Relaxed structures from a DFT study of C substituting for Si at the coincidence interface of C54 TiSi2(001) with Si-terminated 3C-SiC(111)

They can include metastable forms and reference structures, such as a clean host or a free molecule. Learned potentials proposed many of the starting structures, and made any amorphous part.

A periodic cell (C29Si69Ti21), relaxed in r2SCAN with the first 23 atoms held:
119
Lattice="7.1153 4.1324 0 -7.1577 4.1324 0 -0.29 -1.2874 25.1803" pbc="T T T"
Si -1.06 2.913 21.237
Si 0.956 5.28 21.221
Si -0.024 -0.039 21.256
Si 2.013 2.316 21.264
Si -4.133 3.515 21.3
Si 4.022 4.667 21.301
Si -2.12 5.855 21.264
C 3.356 1.147 21.791
C 0.277 1.771 21.862
C -2.76 2.281 21.937
C -5.852 2.922 21.937
C 5.426 3.492 21.93
C 2.333 4.121 21.936
C -0.731 4.649 21.858
Ti -1.344 1.059 23.666
Si -1.376 4.418 23.725
Si 1.046 -0.406 23.824
Si 0.933 2.021 23.757
Si 5.71 2.688 23.832
Si -3.173 2.805 23.844
Si 2.775 3.618 23.831
Ti 0.907 5.341 23.764
Ti 3.352 1.139 23.972
Ti 0.068 4.504 0.618
Si -2.317 3.011 0.739
Ti -4.604 4.476 0.74
Ti 4.749 4.519 0.733
Si 0.124 1.766 0.771
Si 2.483 5.97 0.752
Si 0.009 7.24 0.795
Si 2.397 3.082 0.888
Si -2.267 5.929 0.89
Ti 0.096 0.372 2.907
Si -2.232 1.748 2.908
Si 2.481 1.734 2.916
Si -4.724 3.118 2.909
Si 0.033 3.123 2.855
Si 4.816 3.144 2.919
Ti -2.304 4.472 2.904
Ti 2.442 4.533 2.917
Si 0.104 5.881 2.864
Si -1.126 1.036 5.019
Ti -3.47 2.459 5.026
Ti 1.267 2.455 5.015
Si -5.828 3.812 5.016
Si 3.669 3.84 5.042
Si -1.069 3.872 5.023
Si -3.513 5.21 5.034
Si 1.225 5.192 5.047
Ti -1.116 6.575 5.024
Si 1.279 1.013 7.11
Ti -1.096 2.456 7.094
Si -3.481 3.869 7.14
Si 3.614 5.199 7.144
Ti 3.648 2.47 7.192
Si 6.091 3.836 7.157
Si 1.294 3.864 7.157
Si -1.163 5.21 7.203
Ti 1.237 6.579 7.202
Si 0.237 1.808 9.094
Si -2.353 3.137 9.178
Ti 4.886 4.557 9.248
Ti 0.077 4.489 9.34
Ti -4.658 4.555 9.329
Si 2.505 5.881 9.287
Si -2.279 6.022 9.349
Si 2.374 3.149 9.38
Si 0.039 7.348 9.439
Si -0.091 1.2 11.335
Si -2.494 1.813 11.271
Ti -2.127 4.441 11.327
Si 2.986 2.01 11.403
Si -4.521 3.098 11.442
Si 0.295 5.849 11.505
Ti 2.516 4.532 11.552
Ti 5.389 3.242 11.722
C -1.004 2.759 11.958
Si 0.01 -0.053 13.69
Si 2.032 2.286 13.688
Si 4.054 4.718 13.72
Si -2.108 5.761 13.729
Si -1.021 2.89 13.785
Si -4.135 3.477 13.766
Si 0.924 5.306 13.766
C 5.396 3.467 14.262
C 2.329 4.097 14.277
C 0.338 1.706 14.37
C -2.738 2.323 14.397
C -5.827 2.912 14.408
C -0.723 4.649 14.411
C -3.805 5.247 14.402
Si 5.395 3.483 16.206
Si 2.331 4.088 16.217
Si 0.324 1.707 16.254
Si -2.758 2.312 16.264
Si -5.824 2.91 16.277
Si -0.735 4.668 16.276
Si -3.799 5.258 16.271
C -1.39 1.117 16.848
C 3.696 2.912 16.84
C 1.672 0.537 16.902
C -4.457 1.713 16.867
C 0.64 3.49 16.858
C -2.435 4.082 16.889
C -0.409 6.448 16.866
Si -1.396 1.124 18.746
Si 3.696 2.91 18.749
Si 0.631 3.488 18.745
Si 1.674 0.545 18.779
Si -4.448 1.717 18.759
Si -2.44 4.086 18.768
Si -0.413 6.458 18.751
C -0.029 -0.04 19.375
C 1.991 2.333 19.367
C -1.08 2.896 19.353
C -4.131 3.473 19.394
C 4.03 4.668 19.394
C 0.96 5.268 19.361
C -2.094 5.867 19.367

A periodic cell (C29Si69Ti21), relaxed in r2SCAN with the first 23 atoms held:
119
Lattice="7.1153 4.1324 0 -7.1577 4.1324 0 -0.29 -1.2874 25.1803" pbc="T T T"
Si -1.06 2.913 21.237
Si 0.956 5.28 21.221
Si -0.024 -0.039 21.256
Si 2.013 2.316 21.264
Si -4.133 3.515 21.3
Si 4.022 4.667 21.301
Si -2.12 5.855 21.264
C 3.356 1.147 21.791
C 0.277 1.771 21.862
C -2.76 2.281 21.937
C -5.852 2.922 21.937
C 5.426 3.492 21.93
C 2.333 4.121 21.936
C -0.731 4.649 21.858
Ti -1.344 1.059 23.666
Si -1.376 4.418 23.725
Si 1.046 -0.406 23.824
Si 0.933 2.021 23.757
Si 5.71 2.688 23.832
Si -3.173 2.805 23.844
Si 2.775 3.618 23.831
Ti 0.907 5.341 23.764
Ti 3.352 1.139 23.972
Ti 0.044 4.476 0.624
Si -2.341 2.989 0.743
Ti -4.625 4.455 0.748
Ti 4.731 4.497 0.741
Si 0.106 1.739 0.782
Si 2.463 5.948 0.761
Si -0.01 7.219 0.801
Si 2.377 3.058 0.894
Si -2.285 5.905 0.898
Ti 0.053 0.339 2.927
Si -2.275 1.72 2.927
Si 2.439 1.71 2.93
Si -4.773 3.086 2.921
Si -0.006 3.088 2.864
Si 4.771 3.114 2.927
Ti -2.348 4.441 2.918
Ti 2.399 4.507 2.926
Si 0.063 5.852 2.876
Si -1.184 0.985 5.038
Ti -3.534 2.412 5.05
Ti 1.209 2.398 5.038
Si -1.117 3.808 5.034
Si 3.612 3.793 5.05
Ti -1.176 6.52 5.035
Si -5.881 3.769 5.058
Si -3.584 5.14 5.058
Si 1.16 5.145 5.062
Ti -1.193 2.385 7.136
Si 1.188 0.956 7.164
Ti 3.581 2.419 7.199
Si -3.558 3.8 7.209
Si 1.216 3.797 7.163
Si 6 3.771 7.177
Si -1.257 5.126 7.173
Si 3.507 5.154 7.154
Ti 1.147 6.53 7.255
Si 0.114 1.822 9.167
Ti 4.707 4.449 9.226
Si -2.405 2.98 9.266
Ti -0.026 4.447 9.333
Si -2.449 5.889 9.33
Si 2.317 3.089 9.378
Ti -4.755 4.46 9.435
Si 2.37 5.781 9.393
Si -0.115 7.186 9.486
C -0.908 5.849 10.588
Si 0.471 0.58 11.263
Si -2.484 1.599 11.357
Si 2.983 1.966 11.419
Si 0.079 3.033 11.447
Ti -2.216 4.389 11.363
Si -4.466 2.932 11.537
Ti 5.367 3.235 11.709
Ti 2.358 4.418 11.661
Si 0.062 -0.026 13.716
Si 2.07 2.311 13.699
Si -1.01 2.965 13.706
Si 4.094 4.74 13.703
Si 0.971 5.324 13.662
Si -2.095 5.768 13.742
Si -4.119 3.493 13.794
C 5.434 3.487 14.242
C 0.343 1.748 14.322
C 2.379 4.113 14.275
C -2.705 2.347 14.375
C -5.809 2.922 14.414
C -0.678 4.697 14.397
C -3.783 5.263 14.419
Si 0.332 1.736 16.234
Si 5.414 3.5 16.199
Si 2.354 4.107 16.199
Si -2.729 2.332 16.254
Si -5.81 2.92 16.272
Si -0.706 4.692 16.261
Si -3.78 5.274 16.28
C -1.372 1.134 16.839
C 3.716 2.93 16.839
C 0.661 3.508 16.846
C 1.681 0.557 16.889
C -4.434 1.729 16.856
C -2.41 4.098 16.883
C -0.394 6.466 16.867
Si -1.384 1.134 18.742
Si 3.708 2.921 18.746
Si 0.643 3.498 18.738
Si -0.404 6.468 18.749
Si 1.681 0.557 18.771
Si -4.435 1.727 18.752
Si -2.427 4.095 18.764
C -0.021 -0.032 19.374
C 2 2.343 19.365
C -1.069 2.905 19.352
C -4.123 3.483 19.388
C 4.04 4.678 19.392
C 0.97 5.277 19.357
C -2.086 5.875 19.367

A periodic cell (C29Si69Ti21), relaxed in r2SCAN with the first 23 atoms held:
119
Lattice="7.1153 4.1324 0 -7.1577 4.1324 0 -0.29 -1.2874 25.1803" pbc="T T T"
Si -1.06 2.913 21.237
Si 0.956 5.28 21.221
Si -0.024 -0.039 21.256
Si 2.013 2.316 21.264
Si -4.133 3.515 21.3
Si 4.022 4.667 21.301
Si -2.12 5.855 21.264
C 3.356 1.147 21.791
C 0.277 1.771 21.862
C -2.76 2.281 21.937
C -5.852 2.922 21.937
C 5.426 3.492 21.93
C 2.333 4.121 21.936
C -0.731 4.649 21.858
Ti -1.344 1.059 23.666
Si -1.376 4.418 23.725
Si 1.046 -0.406 23.824
Si 0.933 2.021 23.757
Si 5.71 2.688 23.832
Si -3.173 2.805 23.844
Si 2.775 3.618 23.831
Ti 0.907 5.341 23.764
Ti 3.352 1.139 23.972
Ti 0.063 4.493 0.627
Ti -4.61 4.467 0.748
Ti 4.749 4.51 0.747
Si 0.125 1.754 0.786
Si -2.325 3.004 0.75
Si 2.483 5.966 0.757
Si 0.005 7.237 0.806
Si 2.394 3.068 0.896
Si -2.27 5.919 0.901
Ti 0.095 0.362 2.939
Si -2.234 1.738 2.933
Si 2.483 1.723 2.929
Si -4.733 3.104 2.928
Si 0.035 3.11 2.878
Si 4.814 3.131 2.936
Ti -2.304 4.456 2.93
Ti 2.443 4.524 2.922
Si 0.097 5.872 2.874
Ti 1.262 2.413 5.045
Si 3.654 3.814 5.045
Si 1.212 5.181 5.042
Ti -1.126 6.543 5.048
Si -1.131 1.027 5.067
Ti -3.487 2.431 5.054
Si -5.825 3.801 5.054
Si -1.077 3.82 5.061
Si -3.529 5.168 5.063
Si 1.361 3.873 7.098
Ti -1.008 2.413 7.223
Ti 3.675 2.435 7.195
Si -3.487 3.842 7.194
Si 6.089 3.805 7.164
Si -1.177 5.143 7.198
Si 3.647 5.176 7.151
Ti 1.24 6.565 7.237
Si 1.214 1.041 7.25
C 0.543 1.896 8.916
Si -2.383 3.017 9.241
Ti 4.798 4.43 9.236
Si 2.252 2.976 9.311
Ti 0.06 4.33 9.276
Si 2.473 5.751 9.316
Ti -4.705 4.462 9.39
Si -2.279 5.909 9.383
Si -0.041 7.12 9.438
Si 0.19 0.991 10.58
Si -2.48 1.627 11.361
Si 3.1 1.999 11.356
Ti -2.259 4.334 11.378
Si -4.466 2.937 11.485
Si 0.098 5.686 11.482
Si 0.037 3.172 11.554
Ti 2.348 4.387 11.627
Ti 5.431 3.338 11.734
Si 0 -0.062 13.638
Si 2.029 2.32 13.642
Si -1.025 2.951 13.735
Si 4.087 4.736 13.695
Si -2.118 5.759 13.721
Si -4.147 3.477 13.769
Si 0.916 5.316 13.773
C 0.323 1.717 14.296
C 5.387 3.461 14.259
C 2.346 4.123 14.252
C -2.73 2.342 14.373
C -5.837 2.916 14.403
C -0.724 4.68 14.439
C -3.821 5.258 14.382
Si 0.316 1.719 16.211
Si 5.392 3.488 16.192
Si 2.336 4.1 16.2
Si -2.751 2.324 16.252
Si -5.83 2.916 16.266
Si -0.736 4.683 16.287
Si -3.805 5.269 16.256
C -1.389 1.125 16.83
C 3.694 2.921 16.832
C 0.643 3.496 16.841
C 1.664 0.549 16.88
C -4.455 1.723 16.855
C -2.439 4.093 16.884
C -0.412 6.461 16.87
Si -1.394 1.13 18.736
Si 3.694 2.915 18.743
Si 0.633 3.49 18.735
Si 1.67 0.553 18.766
Si -4.447 1.723 18.751
Si -2.443 4.092 18.764
Si -0.414 6.466 18.75
C -1.08 2.901 19.348
C -0.03 -0.034 19.373
C 1.99 2.337 19.364
C -4.135 3.479 19.389
C 4.031 4.673 19.389
C 0.96 5.271 19.356
C -2.096 5.872 19.366

A slab (C29Si69Ti21, net moment 1 μB), relaxed in r2SCAN with the first 23 atoms held:
119
Lattice="7.1153 4.1324 0 -7.1577 4.1324 0 0 0 36.32" pbc="T T F"
Si 2.013 2.316 14.02
Si -1.06 2.913 13.993
Si 0.956 5.28 13.977
Si -2.12 5.855 14.02
Si -0.066 8.226 14.012
Si -4.133 3.515 14.056
Si 4.022 4.667 14.057
C -3.802 5.279 14.547
C 0.277 1.771 14.618
C -0.731 4.649 14.614
C -2.76 2.281 14.693
C 5.426 3.492 14.686
C 2.333 4.121 14.692
C 1.263 7.054 14.693
Ti -1.344 1.059 16.422
Si 0.933 2.021 16.514
Si -1.376 4.418 16.481
Ti 0.907 5.341 16.52
Si -3.173 2.805 16.6
Si 2.775 3.618 16.587
Si -6.112 3.726 16.58
Si -1.448 6.82 16.588
Ti -3.806 5.271 16.728
Si 2.005 2.318 6.502
Si -1.057 2.916 6.505
Si -4.112 3.499 6.5
Si 4.035 4.677 6.502
Si 0.968 5.273 6.504
Si -2.089 5.854 6.5
Si -0.063 8.226 6.504
C 0.304 1.733 7.103
C -2.753 2.316 7.102
C 5.397 3.494 7.098
C 2.332 4.092 7.1
C -0.728 4.682 7.11
C -3.79 5.271 7.102
C 1.301 7.046 7.101
Si 0.304 1.729 9.001
Si -2.756 2.318 8.999
Si 5.394 3.498 8.995
Si 2.331 4.09 8.998
Si -0.733 4.682 9.003
Si -3.792 5.273 8.999
Si 1.302 7.044 9
C -1.395 1.134 9.617
C 3.695 2.912 9.617
C 0.629 3.503 9.615
C -2.433 4.091 9.619
C -5.487 4.682 9.622
C 2.664 5.857 9.62
C -0.396 6.454 9.614
Si -1.398 1.135 11.507
Si 3.695 2.909 11.511
Si 0.625 3.494 11.501
Si -2.439 4.093 11.512
Si -5.484 4.684 11.516
Si 2.671 5.859 11.512
Si -0.405 6.46 11.501
C 1.986 2.336 12.121
C -1.083 2.905 12.113
C -4.131 3.482 12.143
C 0.964 5.272 12.117
C -2.089 5.87 12.121
C -0.07 8.229 12.126
C 4.029 4.672 12.152
Ti -0.233 3.2 18.558
Si -0.17 0.465 18.713
Si -2.613 1.71 18.679
Ti -4.9 3.176 18.686
Ti 4.45 3.217 18.679
Si 2.181 4.671 18.694
Si -0.288 5.938 18.737
Si 2.097 1.776 18.827
Si -2.563 4.631 18.832
Si -0.268 1.809 20.8
Ti -2.605 3.166 20.846
Si -0.196 4.58 20.807
Ti 2.151 3.225 20.857
Si -4.975 4.566 20.866
Si 4.576 4.583 20.863
Si 2.092 5.942 20.86
Si -2.645 5.966 20.872
Ti -0.251 7.333 20.853
Ti 0.96 1.136 22.973
Si -1.373 2.538 22.969
Si 3.364 2.522 23
Si -3.818 3.877 22.988
Si 0.909 3.853 22.967
Si 5.675 3.859 22.969
Ti -1.423 5.257 22.978
Ti 3.328 5.257 22.999
Si 0.978 6.658 22.96
Ti -1.421 1.121 25.07
Si -3.769 2.542 25.117
Si 0.983 2.555 25.11
Si -6.192 3.85 25.084
Si -1.444 3.855 25.125
Ti -3.802 5.268 25.141
Ti 0.965 5.257 25.07
Si -1.404 6.658 25.128
Si 3.305 3.857 25.161
Si -0.108 0.573 27.124
Si -0.268 5.816 27.135
Si -2.631 1.751 27.185
Si 2.1 1.84 27.295
Ti -0.276 3.149 27.342
Ti -4.963 3.285 27.308
Si -2.594 4.576 27.301
Si 2.091 4.608 27.261
Ti 4.538 3.123 27.35
Si -0.049 7.459 29.009
Ti -2.632 3.013 29.336
Si 4.151 4.667 29.295
Si -3.816 5.333 29.341
Si -0.584 1.475 29.448
Ti 1.686 3.327 29.395
Ti -1.04 5.177 29.401
Si 1.888 5.887 29.372
C -0.423 3.279 29.667

A slab (C29Si69Ti21, net moment 1 μB), relaxed in r2SCAN with the first 23 atoms held:
119
Lattice="7.1153 4.1324 0 -7.1577 4.1324 0 0 0 36.32" pbc="T T F"
Si 2.013 2.316 14.02
Si -1.06 2.913 13.993
Si 0.956 5.28 13.977
Si -2.12 5.855 14.02
Si -0.066 8.226 14.012
Si -4.133 3.515 14.056
Si 4.022 4.667 14.057
C -3.802 5.279 14.547
C 0.277 1.771 14.618
C -0.731 4.649 14.614
C -2.76 2.281 14.693
C 5.426 3.492 14.686
C 2.333 4.121 14.692
C 1.263 7.054 14.693
Ti -1.344 1.059 16.422
Si 0.933 2.021 16.514
Si -1.376 4.418 16.481
Ti 0.907 5.341 16.52
Si -3.173 2.805 16.6
Si 2.775 3.618 16.587
Si -6.112 3.726 16.58
Si -1.448 6.82 16.588
Ti -3.806 5.271 16.728
Si 2.006 2.318 6.502
Si -1.057 2.916 6.505
Si -4.112 3.499 6.5
Si 4.035 4.677 6.502
Si 0.969 5.273 6.504
Si -2.089 5.854 6.5
Si -0.062 8.226 6.504
C 0.304 1.733 7.103
C -2.753 2.316 7.103
C 5.397 3.494 7.098
C 2.332 4.092 7.1
C -0.728 4.682 7.11
C -3.79 5.271 7.102
C 1.302 7.046 7.101
Si 0.304 1.729 9.001
Si -2.756 2.318 8.999
Si 5.394 3.498 8.995
Si 2.331 4.09 8.998
Si -0.733 4.682 9.003
Si -3.791 5.273 8.999
Si 1.302 7.043 9
C -1.395 1.134 9.617
C 3.695 2.912 9.617
C 0.629 3.502 9.615
C -2.432 4.091 9.619
C -5.487 4.682 9.622
C 2.664 5.857 9.62
C -0.396 6.454 9.615
Si -1.398 1.134 11.507
Si 3.695 2.909 11.511
Si 0.625 3.494 11.501
Si -2.439 4.093 11.512
Si -5.484 4.683 11.516
Si 2.671 5.859 11.512
Si -0.405 6.46 11.501
C 1.986 2.336 12.121
C -1.083 2.904 12.113
C -4.131 3.482 12.143
C 0.964 5.272 12.117
C -2.089 5.869 12.121
C -0.07 8.229 12.126
C 4.029 4.672 12.152
Ti -0.231 3.201 18.559
Si -0.166 0.465 18.717
Si -2.613 1.709 18.677
Ti -4.9 3.177 18.685
Ti 4.455 3.219 18.677
Si 2.185 4.674 18.693
Si -0.29 5.937 18.739
Si 2.101 1.779 18.83
Si -2.563 4.635 18.832
Si -0.261 1.811 20.806
Ti -2.599 3.165 20.842
Si -0.19 4.581 20.811
Ti 2.151 3.233 20.859
Si -4.976 4.565 20.865
Si 4.585 4.583 20.855
Si 2.095 5.944 20.859
Si -2.634 5.971 20.867
Ti -0.242 7.331 20.86
Ti 0.967 1.139 22.978
Si 3.369 2.523 22.981
Si -1.359 2.555 22.97
Si -3.817 3.88 22.967
Si 0.914 3.865 22.995
Si 5.683 3.855 22.968
Ti -1.418 5.257 22.979
Ti 3.34 5.264 22.979
Si 0.989 6.647 22.981
Ti -1.389 1.123 25.052
Si -3.802 2.534 25.095
Si 0.995 2.542 25.129
Si -6.183 3.849 25.104
Si -1.458 3.881 25.145
Si 3.318 3.871 25.11
Ti -3.795 5.265 25.103
Ti 0.95 5.274 25.142
Si -1.386 6.653 25.136
Si -0.07 0.622 27.135
Si -2.563 1.892 27.055
Si 2.115 4.521 27.224
Si 2.146 1.782 27.268
Ti -4.973 3.204 27.299
Ti 4.503 3.21 27.26
Si -2.662 4.584 27.314
Si -0.329 5.885 27.276
Ti -0.247 3.212 27.352
C 3.538 5.108 28.403
Si 0.076 7.511 29.088
Ti -2.6 2.862 29.318
Ti 2.33 3.243 29.345
Si -4.276 4.821 29.332
Ti -1.767 5.755 29.413
Si -0.263 1.641 29.481
Si 4.72 4.285 29.744
Si -0.14 3.886 30.022

A slab (C29Si69Ti21, net moment 1 μB), relaxed in r2SCAN with the first 23 atoms held:
119
Lattice="7.1153 4.1324 0 -7.1577 4.1324 0 0 0 36.32" pbc="T T F"
Si 2.013 2.316 14.02
Si -1.06 2.913 13.993
Si 0.956 5.28 13.977
Si -2.12 5.855 14.02
Si -0.066 8.226 14.012
Si -4.133 3.515 14.056
Si 4.022 4.667 14.057
C -3.802 5.279 14.547
C 0.277 1.771 14.618
C -0.731 4.649 14.614
C -2.76 2.281 14.693
C 5.426 3.492 14.686
C 2.333 4.121 14.692
C 1.263 7.054 14.693
Ti -1.344 1.059 16.422
Si 0.933 2.021 16.514
Si -1.376 4.418 16.481
Ti 0.907 5.341 16.52
Si -3.173 2.805 16.6
Si 2.775 3.618 16.587
Si -6.112 3.726 16.58
Si -1.448 6.82 16.588
Ti -3.806 5.271 16.728
Si 2.006 2.318 6.502
Si -1.057 2.916 6.505
Si -4.112 3.499 6.5
Si 4.035 4.677 6.502
Si 0.969 5.273 6.504
Si -2.089 5.854 6.5
Si -0.063 8.226 6.504
C 0.304 1.733 7.104
C -2.753 2.316 7.103
C 5.397 3.494 7.098
C 2.332 4.092 7.1
C -0.728 4.682 7.111
C -3.79 5.271 7.102
C 1.302 7.046 7.101
Si 0.304 1.729 9.001
Si -2.756 2.318 8.999
Si 5.394 3.498 8.995
Si 2.331 4.09 8.998
Si -0.733 4.682 9.003
Si -3.791 5.273 8.999
Si 1.302 7.044 9
C -1.395 1.134 9.617
C 3.695 2.912 9.617
C 0.629 3.503 9.615
C -2.433 4.091 9.619
C -5.487 4.682 9.622
C 2.664 5.857 9.62
C -0.396 6.454 9.615
Si -1.398 1.135 11.507
Si 3.695 2.909 11.511
Si 0.625 3.494 11.501
Si -2.439 4.093 11.512
Si -5.484 4.684 11.516
Si 2.671 5.859 11.512
Si -0.405 6.46 11.501
C 1.986 2.336 12.121
C -1.083 2.905 12.113
C -4.131 3.482 12.143
C 0.964 5.272 12.117
C -2.089 5.87 12.121
C -0.07 8.229 12.126
C 4.029 4.672 12.152
Ti -0.231 3.204 18.558
Si -0.167 0.467 18.715
Si -2.611 1.713 18.679
Ti -4.9 3.178 18.683
Ti 4.454 3.219 18.681
Si 2.184 4.674 18.693
Si -0.289 5.94 18.738
Si 2.1 1.777 18.828
Si -2.562 4.631 18.83
Si -0.265 1.814 20.799
Ti -2.603 3.168 20.848
Si -0.192 4.582 20.809
Ti 2.148 3.231 20.854
Si -4.969 4.567 20.863
Si 4.577 4.584 20.862
Si 2.091 5.942 20.86
Si -2.634 5.968 20.869
Ti -0.245 7.334 20.857
Ti 0.965 1.134 22.967
Si -1.363 2.546 22.966
Si 3.356 2.514 22.977
Si -3.826 3.864 22.989
Si 0.922 3.869 22.98
Si 5.693 3.867 22.968
Ti -1.417 5.253 22.982
Ti 3.334 5.276 22.997
Si 0.986 6.657 22.976
Ti -1.427 1.137 25.072
Si 0.979 2.542 25.095
Si -1.479 3.829 25.135
Si -6.197 3.857 25.102
Si 3.31 3.857 25.086
Ti -3.788 5.262 25.119
Ti 0.937 5.267 25.118
Si -1.398 6.659 25.103
Si -3.753 2.55 25.165
Si -0.138 0.549 27.097
Si 2.122 1.785 27.2
Ti 4.495 3.166 27.208
Si 2.187 4.572 27.207
Si -0.381 5.881 27.247
Si -2.605 1.717 27.314
Ti -5 3.186 27.366
Ti -0.219 3.195 27.359
Si -2.587 4.61 27.35
Si 0.069 7.434 28.984
Ti 1.988 3.123 29.305
Si -4.123 4.839 29.313
Si 2.299 5.692 29.343
Ti -2.147 3.015 29.434
C -0.076 2.889 29.47
Si 4.424 4.513 29.547
Ti -1.992 6.161 29.567
Si -0.035 4.681 29.882

A slab (C29Si69Ti21, net moment 1 μB), relaxed in r2SCAN with the first 23 atoms held:
119
Lattice="7.1153 4.1324 0 -7.1577 4.1324 0 0 0 36.32" pbc="T T F"
Si 2.013 2.316 14.02
Si -1.06 2.913 13.993
Si 0.956 5.28 13.977
Si -2.12 5.855 14.02
Si -0.066 8.226 14.012
Si -4.133 3.515 14.056
Si 4.022 4.667 14.057
C -3.802 5.279 14.547
C 0.277 1.771 14.618
C -0.731 4.649 14.614
C -2.76 2.281 14.693
C 5.426 3.492 14.686
C 2.333 4.121 14.692
C 1.263 7.054 14.693
Ti -1.344 1.059 16.422
Si 0.933 2.021 16.514
Si -1.376 4.418 16.481
Ti 0.907 5.341 16.52
Si -3.173 2.805 16.6
Si 2.775 3.618 16.587
Si -6.112 3.726 16.58
Si -1.448 6.82 16.588
Ti -3.806 5.271 16.728
Si 2.006 2.318 6.502
Si -1.057 2.916 6.505
Si -4.112 3.499 6.5
Si 4.035 4.677 6.502
Si 0.969 5.273 6.504
Si -2.089 5.854 6.5
Si -0.063 8.226 6.504
C 0.304 1.733 7.103
C -2.753 2.316 7.103
C 5.397 3.494 7.098
C 2.332 4.092 7.1
C -0.728 4.682 7.11
C -3.79 5.271 7.102
C 1.302 7.045 7.101
Si 0.304 1.729 9.001
Si -2.756 2.318 8.999
Si 5.394 3.498 8.995
Si 2.331 4.09 8.998
Si -0.733 4.682 9.003
Si -3.791 5.273 8.999
Si 1.302 7.043 9
C -1.395 1.134 9.617
C 3.695 2.912 9.617
C 0.629 3.502 9.615
C -2.433 4.091 9.619
C -5.487 4.681 9.622
C 2.664 5.857 9.62
C -0.396 6.454 9.615
Si -1.398 1.134 11.507
Si 3.695 2.909 11.511
Si 0.625 3.494 11.501
Si -2.439 4.093 11.512
Si -5.484 4.683 11.516
Si 2.671 5.859 11.512
Si -0.405 6.46 11.501
C 1.986 2.336 12.121
C -1.083 2.904 12.113
C -4.131 3.482 12.143
C 0.964 5.272 12.117
C -2.089 5.869 12.121
C -0.07 8.229 12.126
C 4.029 4.672 12.152
Ti -0.231 3.201 18.559
Si -0.166 0.464 18.716
Si -2.613 1.708 18.678
Ti -4.9 3.177 18.685
Ti 4.454 3.219 18.677
Si 2.185 4.673 18.695
Si -0.288 5.938 18.74
Si 2.1 1.779 18.829
Si -2.562 4.636 18.832
Si -0.262 1.811 20.804
Ti -2.596 3.164 20.841
Si -0.191 4.58 20.81
Ti 2.149 3.231 20.859
Si -4.973 4.564 20.863
Si 4.585 4.581 20.859
Si 2.095 5.944 20.861
Si -2.637 5.972 20.868
Ti -0.242 7.332 20.861
Ti 0.969 1.137 22.968
Si 3.37 2.531 22.983
Si -1.36 2.551 22.972
Si -3.815 3.87 22.966
Si 0.917 3.864 22.997
Si 5.688 3.858 22.977
Ti -1.418 5.256 22.978
Ti 3.339 5.261 22.986
Si 0.983 6.645 22.983
Ti -1.405 1.132 25.071
Si -3.77 2.525 25.102
Si 1.002 2.536 25.119
Si -6.187 3.858 25.085
Si -1.457 3.887 25.148
Si 3.31 3.875 25.129
Ti -3.786 5.26 25.09
Ti 0.961 5.266 25.146
Si -1.393 6.645 25.135
Si -0.12 0.584 27.145
Si 2.136 1.715 27.216
Si -2.562 1.899 27.151
Ti -5.004 3.166 27.249
Ti -0.229 3.2 27.312
Ti 4.528 3.221 27.281
Si 2.093 4.487 27.277
Si -2.643 4.619 27.297
Si -0.304 5.891 27.293
Si 3.669 5.03 29.135
Si 0.165 7.491 29.084
Si -4.61 4.595 29.318
Ti 2.16 2.976 29.391
Ti -2.504 3.128 29.377
C 4.172 3.262 29.36
Ti -1.818 5.812 29.445
Si -0.321 1.666 29.455
Si -0.096 3.938 30.008
